Relaxed structures from a DFT study of interstitial Ni in In3AlAs4 (P-43m)

They can include metastable forms and reference structures, such as a clean host or a free molecule. Learned potentials proposed many of the starting structures, and made any amorphous part.

A periodic cell (Al6As24In18Ni, charge -1, net moment 1 μB), relaxed in DD-RSH-CAM:
49
Lattice="-5.9727 -5.9727 5.9727 -5.9727 5.9727 5.9727 -5.9727 0 -11.9455" pbc="T T T"
As -7.383 1.471 -7.465
In -8.941 -2.775 -5.993
Al -11.952 0.044 -5.96
Al -5.961 0.13 -5.97
In -8.935 2.958 -5.962
As -10.505 -4.553 -4.558
As -13.343 -1.425 -4.557
As -7.373 -1.236 -4.549
As -10.519 1.448 -4.518
As -4.475 1.469 -4.54
In -11.893 -2.953 -3.006
In -14.898 -0.02 -2.979
In -11.954 3.053 -3.041
In -3.109 -0.093 -2.894
In -8.942 0.073 -2.939
In -5.904 2.955 -2.942
As -4.817 -1.625 -1.64
As -13.33 1.452 -1.481
As -16.469 -1.432 -1.411
As -10.479 -1.43 -1.427
As -7.359 1.452 -1.387
As -10.581 4.505 -1.348
Al -5.883 -0.06 -0.065
In -8.899 -2.941 0.037
Al -11.841 0.042 0.048
In -8.882 3.02 0.04
Ni -14.097 0.819 0.809
As -7.328 -1.406 1.45
As -1.482 -1.414 1.375
As -10.314 1.386 1.438
As -4.537 1.437 1.4
As -13.345 -1.488 1.465
As -7.389 4.576 1.512
In -12.546 2.38 2.388
In -5.979 -3.04 2.97
In -2.991 0.021 2.961
In -5.965 2.97 2.995
In -8.854 -0.016 3.052
In -14.926 -0.028 3.196
As -7.437 -4.58 4.522
As -4.611 -1.378 4.493
As -10.491 -1.406 4.575
As -7.399 1.492 4.607
As -13.325 1.396 4.718
In -9.089 3.095 5.87
Al -5.987 -5.963 5.964
In -8.933 -2.986 5.967
Al -11.896 -0.014 6.082
As -10.439 1.438 7.423

A periodic cell (Al6As24In18Ni, charge +2, atomic moments summing to 1.6 μB), relaxed in r2SCAN+rVV10:
49
Lattice="-5.9727 -5.9727 5.9727 -5.9727 5.9727 5.9727 -5.9727 0 -11.9455" pbc="T T T"
In -8.955 -0.015 -8.962
As -7.396 1.404 -7.411
In -9.059 -3.034 -5.984
Al -5.955 0.035 -5.971
In -8.927 2.965 -5.987
As -10.473 1.398 -4.568
As -10.536 -4.586 -4.497
As -7.407 -1.464 -4.535
As -13.346 -1.424 -4.535
As -4.515 1.406 -4.529
In -11.935 2.966 -3.097
In -11.954 -2.997 -2.975
In -2.964 -0.014 -2.975
In -8.995 0.004 -2.934
As -7.348 1.394 -1.461
As -10.505 -1.473 -1.423
As -16.452 -1.42 -1.399
As -4.518 -1.43 -1.418
As -13.316 1.453 -1.393
As -10.507 4.484 -1.403
In -8.953 -3.008 0.015
Al -11.927 -0.072 0.006
Al -5.939 -0.004 0.012
In -8.807 2.959 0.015
Ni -11.953 3.053 0.04
As -13.351 -1.476 1.432
As -7.396 -1.43 1.404
As -1.432 -1.422 1.415
As -4.515 1.43 1.43
As -10.524 1.453 1.394
As -7.354 4.552 1.459
In -14.878 -0.022 2.948
In -11.899 -2.997 2.982
In -5.985 -2.987 2.982
In -8.884 -0.034 3.028
In -5.915 2.99 2.991
In -11.923 2.947 3.088
As -7.393 -4.542 4.543
As -10.505 -1.419 4.537
As -4.551 -1.432 4.53
As -7.367 1.454 4.542
As -13.393 1.384 4.571
In -8.939 -2.984 5.972
Al -11.915 -0.004 5.986
Al -5.965 -0.006 5.965
In -8.94 2.976 5.967
Al -5.973 5.971 5.965
As -10.506 1.455 7.403
In -8.99 -0.031 8.915

A periodic cell (Al6As24In18Ni, charge +2, atomic moments summing to 1.6 μB), relaxed in r2SCAN+rVV10:
49
Lattice="-5.9727 -5.9727 5.9727 -5.9727 5.9727 5.9727 -5.9727 0 -11.9455" pbc="T T T"
In -8.95 -0.013 -8.959
As -7.395 1.411 -7.409
In -9.065 -3.016 -5.985
Al -5.96 0.043 -5.963
In -8.932 2.968 -5.983
As -7.387 -1.478 -4.552
As -10.468 1.39 -4.564
As -10.531 -4.579 -4.502
As -13.349 -1.427 -4.537
As -4.517 1.412 -4.527
In -11.934 2.957 -3.092
In -11.951 -2.995 -2.977
In -2.964 -0.013 -2.978
In -8.983 -0.012 -2.941
As -7.351 1.389 -1.46
As -10.506 -1.469 -1.424
As -16.458 -1.423 -1.398
As -4.512 -1.421 -1.41
As -13.339 1.449 -1.402
As -10.491 4.506 -1.418
In -8.956 -3.003 0.016
Al -11.929 -0.066 0.003
Al -5.939 -0.002 0.019
In -8.817 2.948 0.019
Ni -11.901 3.008 -0.024
As -13.347 -1.475 1.427
As -7.396 -1.43 1.408
As -1.426 -1.423 1.422
As -10.524 1.447 1.415
As -4.518 1.431 1.438
As -7.359 4.546 1.455
In -14.866 -0.01 2.937
In -11.906 -2.995 2.986
In -5.986 -2.99 2.985
In -8.889 -0.038 3.032
In -5.925 2.985 2.998
In -11.922 2.964 3.097
As -7.393 -4.545 4.544
As -10.512 -1.421 4.544
As -4.557 -1.424 4.525
As -7.379 1.451 4.548
As -13.393 1.394 4.569
In -8.943 -2.989 5.974
Al -11.922 -0.001 5.987
Al -5.969 -0.003 5.966
In -8.943 2.978 5.978
As -10.509 1.45 7.405
In -8.992 -0.036 8.917
Al -11.944 -0.001 11.94
